Relaxed structures from a DFT study of an O vacancy near the interface of amorphous Al2O3 on amorphous InGaZnO4

They can include metastable forms and reference structures, such as a clean host or a free molecule. Learned potentials proposed many of the starting structures, and made any amorphous part.

A reaction's end (Al52Ga20H2In20O157Zn20, charge +2), relaxed in r2SCAN:
271
Lattice="11 0 0 0 11 0 0 0 25.6374" pbc="T T T"
O 7.585 9.513 0.243
O 0.275 9.937 0.222
Ga 8.256 3.784 0.347
In 2.535 3.975 0.531
O 5.672 7.18 0.601
Zn 6.991 0.291 0.739
Zn 3.559 0.576 0.709
In 3.568 7.548 1.047
Ga 5.664 5.313 1.101
O 8.939 5.357 1.096
O 1.401 7.739 1.1
In 9.42 9.112 1.072
O 5.878 3.259 1.189
In 10.935 6.167 1.19
O 3.812 5.418 1.307
O 9.06 2.679 1.607
Zn 10.961 2.916 1.649
O 3.344 9.825 1.573
O 0.394 0.995 1.737
O 3.089 2.236 1.658
Zn 1.467 9.666 1.835
O 0.917 4.491 2.176
O 5.811 0.317 2.359
O 8.774 10.644 2.445
O 9.647 7.562 2.537
Ga 5.783 2.147 2.592
O 6.374 5.587 2.867
Zn 8.428 5.845 2.966
Ga 10.356 0.323 3.086
O 4.291 7.722 3.067
Ga 2.834 2.052 3.454
Zn 8.846 2.901 3.519
O 0.391 9.748 3.482
In 4.26 9.897 3.483
O 1.045 6.737 3.686
O 7.151 2.118 3.834
O 4.584 2.713 3.905
Zn 4.973 4.726 3.993
Ga 1.327 4.897 3.981
Ga 10.732 8.002 3.982
O 2.891 0.377 4.143
In 7.36 10.947 4.139
O 9.355 4.581 4.247
O 1.606 3.033 4.348
Zn 2.87 7.145 4.26
In 6.019 7.353 4.292
O 10.093 1.49 4.477
O 6.01 9.415 4.466
O 3.192 5.216 4.579
O 7.923 6.922 4.984
Zn 1.592 10.213 5.037
O 2.951 8.857 5.124
Ga 5.72 2.456 5.509
O 6.168 4.268 5.527
O 8.764 10.073 5.452
Zn 0.127 2.969 5.659
O 10.652 8.153 5.78
O 0.844 4.935 5.911
O 6.584 0.921 5.952
In 8.279 5.019 5.953
O 5.049 6.861 6.122
In 2.787 4.101 6.416
In 9.759 0.559 6.462
O 4.145 2.381 6.6
In 8.649 8.264 6.582
Zn 0.277 6.561 6.745
O 0.812 10.774 6.728
In 3.872 8.332 6.936
O 9.734 2.636 7.02
Zn 2.74 0.964 7.105
O 1.502 2.542 7.162
Zn 5.656 5.421 7.344
O 4.128 10.44 7.324
O 9.385 6.335 7.381
O 1.74 7.71 7.606
In 6.334 10.856 7.683
O 7.424 4.437 7.773
O 7.034 8.854 7.809
Ga 0.804 9.315 7.885
O 8.431 0.429 8.124
O 4.011 4.557 8.066
In 8.082 2.561 8.481
Ga 4.417 2.735 8.543
O 6.076 1.892 8.645
O 10.11 9.071 8.63
In 0.244 3.054 8.776
Zn 8.507 5.534 9.004
O 3.306 1.214 9.145
O 4.191 8.361 9.051
O 5.952 6.142 9.237
Ga 3.859 10.26 9.235
O 1.94 9.791 9.347
O 10.903 1.171 9.628
O 9.427 3.824 9.607
Zn 2.258 7.642 9.567
In 6.304 8.173 9.653
O 1.73 3.888 9.95
O 5.665 10.439 9.859
In 9.336 10.9 9.959
Zn 1.604 0.523 10.131
Ga 9.991 7.898 10.122
Ga 4.684 5.292 10.246
O 8.326 7.064 10.226
O 4.578 3.419 10.368
O 0.506 6.941 10.362
Zn 6.096 1.343 10.575
O 8.059 1.489 10.587
O 3.214 6.424 10.737
Ga 2.902 2.96 11.121
O 9.754 9.358 11.305
In 1.29 5.349 11.527
In 9.237 2.848 11.612
O 2.192 1.381 11.716
O 3.431 9.382 11.837
Zn 7.524 6.233 11.918
Ga 4.25 7.527 11.942
O 5.931 8.481 11.921
O 5.446 5.918 11.963
O 10.97 3.744 12.131
O 5.261 1.29 12.297
Zn 5.074 10.366 12.335
O 8.119 4.48 12.375
O 2.845 4.183 12.47
O 10.154 1.161 12.81
Ga 0.99 1.29 13.085
Ga 9.82 8.851 13.078
O 8.323 7.658 13.225
Zn 4.316 4.931 13.308
Ga 2.331 9.133 13.314
O 0.603 8.255 13.387
O 3.295 7.338 13.489
O 0.777 5.566 13.664
Ga 6.711 8.415 13.723
Ga 5.936 2.083 13.773
O 7.784 2.221 13.914
Al 0.094 3.992 13.866
O 1.526 10.747 13.934
Al 7.881 4.04 14.05
O 6.317 10.187 14.024
O 5.861 3.934 14.128
O 1.07 2.616 14.34
Al 0.783 6.972 14.62
O 9.483 9.854 14.567
In 9.325 0.985 14.763
O 9.579 3.977 14.82
O 7.508 5.483 15.097
O 5.737 7.62 15.147
O 3.118 9.202 15.127
O 4.124 5.633 15.303
Al 3.741 7.476 15.293
O 5.317 1.383 15.412
O 10.305 7.201 15.544
Al 5.795 5.227 15.581
Al 6.227 10.867 15.645
Al 1.928 10.397 15.657
O 2.046 6.764 15.798
O 3.082 3.346 15.912
Al 8.795 6.387 15.926
Al 9.828 8.902 16.025
Al 1.407 2.48 16.115
Al 2.517 5.024 16.125
O 7.872 0.231 16.218
O 2.231 0.941 16.358
O 10.55 1.858 16.356
O 0.741 4.236 16.44
O 8.215 8.054 16.353
O 0.448 9.624 16.397
Al 4.542 2.598 16.499
Al 9.891 3.556 16.639
O 5.749 3.887 16.832
O 5.586 9.702 16.8
Al 6.51 8.076 16.862
O 8.155 2.814 17.086
O 8.947 5.165 17.223
O 6.378 6.186 17.284
O 4.032 7.627 17.32
Al 7.332 4.298 17.553
Al 7.962 1.187 17.695
Al 4.214 9.29 17.815
O 2.717 10.093 17.761
O 2.636 5.2 17.907
H 5.673 6.117 17.95
O 4.205 1.818 18.02
Al 0.966 9.528 18.105
Al 2.576 0.953 18.226
O 1.523 2.485 18.155
Al 2.757 6.877 18.332
O 10.286 3.453 18.511
Al 1.145 4.295 18.466
O 6.506 0.662 18.567
O 1.365 7.9 18.611
O 6.841 8.505 18.637
O 10.157 9.036 18.59
O 9.333 0.82 18.749
Al 10.9 1.782 18.774
O 0.096 5.725 18.844
O 0.836 0.135 18.9
H 7.64 4.38 19.182
Al 9.489 4.982 19.172
Al 10.663 7.388 19.251
O 8.897 6.719 19.434
Al 5.046 1.489 19.54
Al 6.429 10.118 19.524
O 4.687 9.304 19.588
Al 9.514 10.313 19.653
Al 7.368 7.329 19.858
O 3.275 0.74 20.013
O 3.496 6.749 19.975
O 5.992 6.168 20.115
O 1.796 4.287 20.315
O 7.968 10.136 20.429
O 0.431 1.873 20.538
O 5.925 2.827 20.476
Al 4.915 7.672 20.664
Al 1.021 0.153 20.776
O 5.629 0.294 20.822
O 9.686 4.638 20.932
O 2.018 9.609 20.897
Al 5.904 4.578 20.973
Al 2.852 5.506 21.041
O 10.912 7.428 21
Al 3.757 10.253 21.053
O 10.428 10.367 21.117
O 6.659 8.231 21.305
Al 1.278 3.041 21.468
O 4.237 4.571 21.691
Al 6.572 1.618 21.85
Al 10.971 5.742 21.804
Al 1.35 8.178 21.763
O 4.035 8.537 21.929
O 1.79 6.421 22.107
Al 7.605 9.574 22.081
O 8.21 2.337 22.274
O 7.098 4.877 22.304
Al 8.779 4.202 22.4
O 2.627 2.464 22.523
O 1.024 0.381 22.578
O 0.472 4.076 22.633
O 3.886 10.984 22.794
O 6.912 0.021 22.938
Al 10.554 10.278 22.92
Al 4.065 3.349 22.984
O 9.03 9.097 23.006
O 5.568 2.409 23.122
O 9.698 5.95 23.06
Al 2.467 0.86 23.337
O 0.64 8.828 23.289
O 4.986 6.467 23.461
Al 4.173 7.979 23.587
Al 6.532 5.808 23.741
Al 9.256 7.478 23.787
Al 5.337 10.845 23.805
Al 8.734 1.796 23.904
O 9.988 0.572 24.192
O 9.304 3.581 24.177
O 7.558 7.184 24.219
Al 0.089 3.983 24.332
O 5.388 9.138 24.271
O 4.035 3.48 24.728
O 2.816 8.095 24.678
O 2.154 0.58 25.001
Al 5.709 2.673 25.041
Al 1.03 8.4 25.014
O 6.654 4.619 25.08
O 7.499 1.979 25.172
O 0.975 5.197 25.214
O 10.245 7.669 25.248
Al 6.576 8.259 25.24
O 5.213 0.844 25.264
O 0.56 2.613 25.334
Al 0.447 0.777 25.523

A reaction's end (Al52Ga20H2In20O157Zn20, charge +2), relaxed in r2SCAN:
271
Lattice="11 0 0 0 11 0 0 0 25.6374" pbc="T T T"
O 7.596 9.533 0.248
O 0.28 9.945 0.23
Ga 8.267 3.8 0.363
In 2.538 3.982 0.554
O 5.678 7.192 0.607
Zn 3.565 0.582 0.716
Zn 7.007 0.308 0.753
In 3.575 7.559 1.049
Ga 5.667 5.323 1.123
O 8.954 5.368 1.114
O 1.411 7.748 1.101
In 9.428 9.12 1.077
O 5.876 3.262 1.207
In 10.947 6.176 1.195
O 3.816 5.43 1.315
O 9.066 2.685 1.614
O 3.35 9.829 1.577
O 0.398 1.002 1.743
O 3.089 2.236 1.669
Zn 10.965 2.92 1.656
Zn 1.474 9.674 1.843
O 0.927 4.493 2.175
O 5.815 0.318 2.364
O 8.779 10.655 2.445
O 9.654 7.573 2.538
Ga 5.785 2.147 2.605
O 6.378 5.589 2.881
Zn 8.439 5.855 2.986
Ga 10.361 0.327 3.093
O 4.298 7.723 3.07
Ga 2.835 2.05 3.465
Zn 8.849 2.901 3.528
O 0.395 9.751 3.485
In 4.264 9.895 3.491
O 1.043 6.732 3.679
O 7.158 2.116 3.839
O 4.584 2.71 3.916
Zn 4.977 4.725 4.01
Ga 1.325 4.893 3.988
Ga 10.738 8.005 3.985
O 2.894 0.373 4.148
In 7.365 10.947 4.142
Zn 2.871 7.137 4.25
O 1.598 3.028 4.349
O 9.365 4.578 4.257
In 6.023 7.352 4.301
O 10.095 1.49 4.484
O 6.016 9.413 4.47
O 3.19 5.209 4.583
O 7.931 6.912 4.981
Zn 1.596 10.21 5.043
O 2.946 8.847 5.118
Ga 5.714 2.45 5.522
O 6.172 4.259 5.536
O 8.771 10.07 5.451
Zn 0.126 2.967 5.669
O 10.655 8.146 5.782
O 6.577 0.913 5.95
O 0.845 4.933 5.914
In 8.283 5.008 5.963
O 5.047 6.847 6.121
In 2.785 4.097 6.427
In 9.76 0.557 6.469
O 4.139 2.375 6.606
In 8.654 8.257 6.582
O 0.81 10.768 6.73
Zn 0.274 6.554 6.754
In 3.86 8.314 6.933
O 9.726 2.636 7.025
Zn 2.736 0.956 7.11
O 1.498 2.54 7.171
O 4.121 10.421 7.315
Zn 5.656 5.413 7.352
O 9.385 6.327 7.388
O 1.733 7.7 7.609
In 6.332 10.834 7.671
O 7.422 4.431 7.782
O 7.029 8.83 7.791
Ga 0.798 9.308 7.886
O 8.426 0.418 8.121
O 4.012 4.548 8.073
In 8.076 2.552 8.487
O 6.07 1.877 8.645
Ga 4.414 2.724 8.556
O 10.104 9.061 8.629
In 0.239 3.052 8.789
Zn 8.506 5.526 9.014
O 4.18 8.339 9.044
O 3.313 1.191 9.136
O 5.947 6.13 9.245
Ga 3.856 10.237 9.226
O 1.933 9.781 9.344
O 10.914 1.151 9.603
O 9.421 3.816 9.618
Zn 2.248 7.636 9.575
In 6.295 8.163 9.644
O 5.678 10.398 9.823
O 1.727 3.896 9.954
In 9.339 10.9 9.957
Zn 1.617 0.523 10.124
Ga 9.979 7.892 10.124
O 8.312 7.062 10.229
Ga 4.673 5.287 10.252
O 4.567 3.415 10.379
O 0.493 6.938 10.373
Zn 6.1 1.286 10.559
O 8.056 1.486 10.576
O 3.198 6.41 10.739
Ga 2.893 2.981 11.138
O 9.72 9.352 11.3
In 1.273 5.345 11.544
In 9.218 2.84 11.628
O 2.202 1.388 11.708
O 3.398 9.367 11.801
Zn 7.507 6.231 11.918
O 5.904 8.476 11.949
O 5.435 5.921 11.97
Ga 4.226 7.501 11.954
O 10.991 3.689 12.125
O 5.245 1.211 12.26
Zn 5.036 10.319 12.347
O 8.191 4.524 12.405
O 2.838 4.2 12.492
O 10.155 1.139 12.78
Ga 0.98 1.301 13.055
Ga 9.787 8.874 13.077
Zn 4.378 4.83 13.334
O 8.308 7.659 13.256
Ga 2.293 9.135 13.285
O 0.559 8.261 13.392
O 3.229 7.379 13.48
Ga 5.939 2.013 13.72
O 0.685 5.559 13.661
Ga 6.698 8.413 13.736
O 7.799 2.16 13.835
Al 0.043 3.966 13.861
O 1.519 10.756 13.908
O 5.908 3.838 13.955
Al 7.805 3.991 14.03
O 6.284 10.16 14.072
O 1.016 2.588 14.355
Al 0.704 6.966 14.614
O 9.501 9.91 14.553
In 9.353 1.039 14.761
O 9.544 3.855 14.831
O 3.12 9.237 15.115
O 7.52 5.356 15.222
O 5.757 7.531 15.159
O 4.069 5.677 15.256
Al 3.63 7.504 15.284
O 5.334 1.402 15.411
O 10.253 7.227 15.568
Al 1.934 10.431 15.626
Al 5.743 5.689 15.738
Al 6.242 10.884 15.676
O 1.979 6.78 15.781
O 3.066 3.372 15.862
Al 8.714 6.496 16.034
Al 9.852 8.963 16.004
Al 1.425 2.501 16.112
Al 2.5 5.046 16.099
O 7.881 0.319 16.219
O 2.244 0.962 16.344
Al 4.573 2.699 16.439
O 0.741 4.255 16.433
O 8.226 8.21 16.351
O 0.472 9.655 16.395
O 10.559 1.868 16.454
Al 9.93 3.589 16.653
O 5.69 4.056 16.692
O 5.628 9.684 16.823
Al 6.575 8.083 16.988
Al 7.33 4.503 17.116
O 8.118 2.925 17.164
O 9.04 5.207 17.269
O 6.635 6.28 17.267
O 4.008 7.65 17.285
Al 7.961 1.259 17.702
Al 4.229 9.298 17.812
O 2.756 10.139 17.768
O 2.663 5.22 17.881
O 4.249 1.916 17.984
O 1.565 2.513 18.143
Al 1.007 9.568 18.1
Al 2.635 0.998 18.199
Al 2.798 6.884 18.349
O 10.334 3.495 18.53
Al 1.218 4.302 18.481
O 6.513 0.7 18.572
O 1.419 7.947 18.627
O 10.189 9.073 18.607
Al 10.923 1.794 18.716
O 6.913 8.57 18.708
O 9.33 0.866 18.755
O 0.853 0.165 18.892
O 0.213 5.781 18.883
Al 9.642 5.05 19.148
H 7.48 3.981 19.166
H 7.35 4.732 19.176
Al 10.721 7.449 19.26
O 8.931 6.722 19.417
Al 5.069 1.546 19.516
O 4.713 9.319 19.593
Al 6.449 10.167 19.553
Al 9.518 10.355 19.654
Al 7.399 7.337 19.877
O 3.331 0.783 19.973
O 3.539 6.748 19.988
O 6.053 6.168 20.209
O 1.839 4.287 20.319
O 0.444 1.899 20.512
O 5.963 2.885 20.486
O 7.983 10.217 20.466
Al 4.951 7.688 20.682
Al 1.011 0.183 20.768
O 5.641 0.345 20.827
O 9.657 4.672 20.907
O 2.038 9.659 20.899
O 10.918 7.475 21.011
Al 3.779 10.291 21.037
Al 5.872 4.609 21.08
Al 2.861 5.526 21.056
O 10.437 10.383 21.117
O 6.691 8.267 21.325
Al 1.282 3.051 21.467
O 4.214 4.584 21.749
Al 10.972 5.783 21.807
Al 1.372 8.219 21.767
Al 6.583 1.643 21.862
O 4.041 8.554 21.929
O 1.787 6.446 22.1
Al 7.624 9.611 22.097
O 8.225 2.359 22.283
Al 8.798 4.227 22.415
O 7.109 4.877 22.366
O 2.614 2.479 22.547
O 1.018 0.417 22.573
O 0.448 4.096 22.615
O 3.894 0.008 22.789
Al 10.563 10.302 22.923
O 6.917 0.049 22.955
Al 4.052 3.349 23.021
O 9.691 5.976 23.048
O 9.046 9.122 23.019
O 5.57 2.434 23.13
Al 2.465 0.864 23.341
O 0.662 8.862 23.293
O 5.008 6.491 23.463
Al 4.185 7.999 23.589
Al 6.546 5.829 23.784
Al 9.261 7.5 23.794
Al 5.341 10.865 23.811
Al 8.743 1.816 23.914
O 9.995 0.589 24.201
O 9.318 3.601 24.189
O 7.571 7.207 24.245
Al 0.106 3.986 24.332
O 5.392 9.159 24.28
O 2.825 8.103 24.678
O 4.038 3.485 24.757
O 2.158 0.574 25.004
Al 1.04 8.415 25.017
Al 5.714 2.683 25.063
O 6.66 4.64 25.117
O 7.505 2 25.18
O 0.986 5.204 25.211
O 10.261 7.678 25.246
O 5.217 0.859 25.272
O 0.575 2.619 25.336
Al 6.579 8.283 25.255
Al 0.454 0.784 25.531

A reaction's end (Al52Ga20H2In20O157Zn20, charge +2), relaxed in HSE06:
271
Lattice="11 0 0 0 11 0 0 0 25.6374" pbc="T T T"
O 7.583 9.495 0.242
O 0.252 9.924 0.209
Ga 8.257 3.778 0.336
In 2.544 3.978 0.525
O 5.656 7.184 0.569
Zn 6.946 0.262 0.708
Zn 3.545 0.581 0.694
In 3.563 7.553 1.027
Ga 5.656 5.322 1.087
O 8.95 5.348 1.075
O 1.398 7.727 1.075
In 9.411 9.094 1.067
O 5.869 3.254 1.183
In 10.937 6.152 1.162
O 3.808 5.429 1.274
O 3.062 2.241 1.649
O 9.057 2.693 1.61
Zn 10.963 2.904 1.622
O 3.335 9.823 1.561
O 0.375 0.976 1.718
Zn 1.457 9.666 1.809
O 0.91 4.489 2.171
O 5.798 0.319 2.332
O 9.663 7.546 2.514
O 8.785 10.601 2.467
Ga 5.796 2.137 2.582
O 6.361 5.601 2.85
Zn 8.424 5.828 2.939
O 4.291 7.727 3.043
Ga 10.358 0.306 3.081
Ga 2.842 2.046 3.448
Zn 8.845 2.877 3.526
O 0.402 9.738 3.47
In 4.256 9.896 3.457
O 1.066 6.731 3.678
O 7.153 2.082 3.827
O 4.594 2.697 3.892
Zn 4.989 4.708 3.992
Ga 1.349 4.893 3.968
Ga 10.75 7.989 3.95
O 2.894 0.366 4.12
In 7.364 10.935 4.139
O 9.305 4.574 4.248
Zn 2.886 7.138 4.246
O 1.623 3.032 4.345
In 6.003 7.363 4.279
O 6.01 9.417 4.41
O 10.107 1.474 4.473
O 3.206 5.205 4.573
O 7.89 6.932 4.98
Zn 1.601 10.197 5.028
O 2.967 8.85 5.115
Ga 5.715 2.439 5.506
O 6.171 4.246 5.522
O 8.746 10.086 5.477
Zn 0.14 2.973 5.664
O 10.627 8.141 5.739
O 0.859 4.939 5.892
In 8.248 5.042 5.937
O 6.579 0.91 5.951
O 5.055 6.878 6.115
In 2.791 4.089 6.399
In 9.769 0.551 6.462
In 8.64 8.256 6.548
O 4.152 2.374 6.594
Zn 0.277 6.572 6.718
O 0.813 10.761 6.722
In 3.871 8.338 6.924
O 9.759 2.606 7.031
Zn 2.759 0.975 7.109
O 1.512 2.552 7.167
O 4.151 10.436 7.304
Zn 5.645 5.427 7.354
O 9.38 6.347 7.353
O 1.736 7.731 7.605
In 6.367 10.858 7.683
O 7.439 4.445 7.76
O 7.068 8.861 7.817
Ga 0.824 9.338 7.915
O 4.006 4.544 8.029
O 8.449 0.442 8.133
In 8.096 2.569 8.47
Ga 4.433 2.746 8.544
O 6.097 1.91 8.657
O 10.143 9.095 8.668
In 0.255 3.027 8.782
Zn 8.545 5.535 8.983
O 4.206 8.368 9.025
O 3.331 1.215 9.135
Ga 3.887 10.267 9.197
O 5.944 6.146 9.25
O 1.98 9.803 9.353
O 10.943 1.154 9.64
O 9.439 3.807 9.598
Zn 2.273 7.641 9.561
In 6.302 8.171 9.635
O 5.685 10.433 9.825
O 1.703 3.899 9.962
In 9.367 10.907 9.955
Ga 9.998 7.913 10.143
Zn 1.65 0.528 10.158
O 8.348 7.054 10.226
Ga 4.703 5.311 10.295
O 4.555 3.448 10.361
O 0.514 6.956 10.384
Zn 6.14 1.31 10.575
O 8.1 1.483 10.598
O 3.234 6.452 10.749
Ga 2.889 2.997 11.125
O 9.744 9.369 11.322
In 1.275 5.362 11.534
In 9.246 2.858 11.618
O 2.2 1.417 11.738
Zn 7.544 6.234 11.924
O 5.926 8.491 11.922
O 3.43 9.389 11.889
O 5.455 5.932 11.988
Ga 4.25 7.547 11.964
O 10.963 3.763 12.143
O 5.306 1.291 12.302
O 8.121 4.471 12.391
Zn 5.059 10.378 12.384
O 2.843 4.227 12.46
O 10.171 1.197 12.852
Ga 1.006 1.306 13.116
Ga 9.815 8.859 13.093
O 8.316 7.674 13.231
Zn 4.307 4.957 13.332
Ga 2.325 9.133 13.35
O 0.598 8.267 13.415
O 3.303 7.335 13.512
O 0.756 5.582 13.661
Ga 6.702 8.418 13.726
Ga 5.945 2.091 13.787
O 7.786 2.229 13.947
Al 0.093 4.003 13.876
O 6.308 10.184 14.046
O 1.538 10.759 13.958
O 5.856 3.938 14.141
Al 7.89 4.041 14.067
O 1.088 2.644 14.355
Al 0.779 6.972 14.634
O 9.483 9.862 14.581
In 9.323 0.991 14.78
O 9.585 3.994 14.837
O 7.507 5.477 15.115
O 3.104 9.193 15.15
O 5.736 7.625 15.155
O 4.128 5.632 15.328
Al 3.738 7.47 15.312
O 5.314 1.385 15.417
Al 5.796 5.212 15.596
O 10.298 7.2 15.553
Al 1.926 10.398 15.684
Al 6.224 10.872 15.661
O 2.044 6.751 15.805
O 3.084 3.349 15.937
Al 8.792 6.386 15.941
Al 9.827 8.898 16.028
Al 1.405 2.489 16.131
Al 2.52 5.022 16.149
O 7.866 0.244 16.225
O 2.224 0.947 16.372
O 10.548 1.867 16.353
O 8.214 8.053 16.362
O 0.442 9.621 16.41
Al 4.543 2.595 16.512
O 0.745 4.239 16.46
Al 9.895 3.559 16.65
O 5.755 3.878 16.845
O 5.583 9.702 16.807
Al 6.505 8.072 16.859
O 8.162 2.817 17.103
O 8.949 5.165 17.235
O 6.377 6.181 17.288
O 4.025 7.626 17.329
Al 7.336 4.299 17.559
Al 7.962 1.19 17.704
Al 4.208 9.289 17.816
O 2.71 10.091 17.758
O 2.629 5.204 17.926
O 4.205 1.812 18.027
H 5.679 6.115 17.955
Al 0.961 9.524 18.114
Al 2.574 0.952 18.233
O 1.52 2.484 18.165
Al 2.753 6.879 18.346
O 10.29 3.455 18.52
Al 1.137 4.295 18.474
O 6.507 0.658 18.571
O 1.361 7.899 18.624
O 6.823 8.494 18.634
O 10.158 9.033 18.596
O 9.338 0.82 18.747
Al 10.902 1.784 18.781
O 0.833 0.131 18.906
O 0.092 5.726 18.858
H 7.629 4.385 19.19
Al 9.486 4.986 19.176
Al 10.656 7.388 19.259
O 8.892 6.72 19.436
Al 5.047 1.479 19.542
Al 6.424 10.109 19.523
O 4.681 9.306 19.586
Al 9.517 10.315 19.648
Al 7.36 7.325 19.852
O 3.278 0.731 20.01
O 3.499 6.746 19.982
O 5.99 6.164 20.127
O 1.793 4.285 20.32
O 7.969 10.131 20.414
O 0.434 1.867 20.54
O 5.919 2.826 20.477
Al 4.917 7.672 20.666
Al 1.01 0.147 20.779
O 5.633 0.292 20.821
O 9.674 4.638 20.932
O 2.008 9.606 20.9
Al 5.896 4.575 20.983
Al 2.848 5.504 21.043
O 10.898 7.425 21.005
Al 3.746 10.246 21.046
O 10.419 10.366 21.116
O 6.655 8.241 21.289
Al 1.275 3.039 21.466
O 4.228 4.562 21.696
Al 6.57 1.621 21.842
Al 10.963 5.736 21.797
Al 1.335 8.175 21.759
O 4.033 8.543 21.92
O 1.779 6.421 22.096
Al 7.603 9.578 22.066
O 8.203 2.341 22.269
O 7.089 4.871 22.311
Al 8.774 4.207 22.402
O 2.615 2.458 22.527
O 1.012 0.373 22.576
O 0.462 4.072 22.625
O 3.875 10.986 22.781
O 6.916 0.024 22.926
Al 10.543 10.272 22.916
Al 4.06 3.333 22.979
O 9.021 9.092 22.994
O 5.56 2.396 23.117
O 9.691 5.944 23.054
Al 2.454 0.852 23.331
O 0.628 8.823 23.283
O 4.991 6.484 23.438
Al 4.173 7.99 23.577
Al 6.524 5.809 23.74
Al 9.254 7.474 23.774
Al 5.334 10.857 23.776
Al 8.723 1.795 23.893
O 9.97 0.565 24.176
O 9.297 3.576 24.169
O 7.556 7.182 24.207
Al 0.084 3.962 24.321
O 5.39 9.151 24.251
O 4.033 3.473 24.72
O 2.814 8.098 24.666
O 2.137 0.567 24.99
Al 5.706 2.671 25.037
Al 1.021 8.397 25.003
O 6.646 4.627 25.085
O 5.205 0.84 25.245
O 7.492 1.985 25.163
O 0.978 5.16 25.212
O 10.24 7.661 25.236
Al 6.57 8.259 25.216
O 0.536 2.589 25.315
Al 0.429 0.763 25.507
